Relaxed crystal structures

Pd4Cu3Sb (Pmma), relaxed in r2SCAN+rVV10:
{"group": "Pmma", "cell": {"a": 8.893, "b": 5.627, "c": 4.528}, "sites": [["Pd", "4g", 0, 0.2436, 0], ["Pd", "4k", 0.25, 0.2456, 0.4012], ["Cu", "2c", 0, 0, 0.5], ["Cu", "2e", 0.25, 0, 0.8979], ["Cu", "2f", 0.25, 0.5, 0.9094], ["Sb", "2d", 0, 0.5, 0.5]]}

Pd4Cu3Sb (P4/mmm), relaxed in r2SCAN+rVV10:
{"group": "P4/mmm", "cell": {"a": 4.452, "c": 5.725}, "sites": [["Sb", "1a", 0, 0, 0], ["Cu", "1c", 0.5, 0.5, 0], ["Cu", "1b", 0, 0, 0.5], ["Cu", "1d", 0.5, 0.5, 0.5], ["Pd", "4i", 0, 0.5, 0.2557]]}

Mg3Pd4Sb (R-3m), relaxed in r2SCAN+rVV10:
{"group": "R-3m", "cell": {"a": 4.508, "c": 22.052}, "sites": [["Mg", "3a", 0, 0, 0], ["Mg", "6c", 0, 0, 0.2524], ["Pd", "6c", 0, 0, 0.1243], ["Pd", "6c", 0, 0, 0.3746], ["Sb", "3b", 0, 0, 0.5]]}
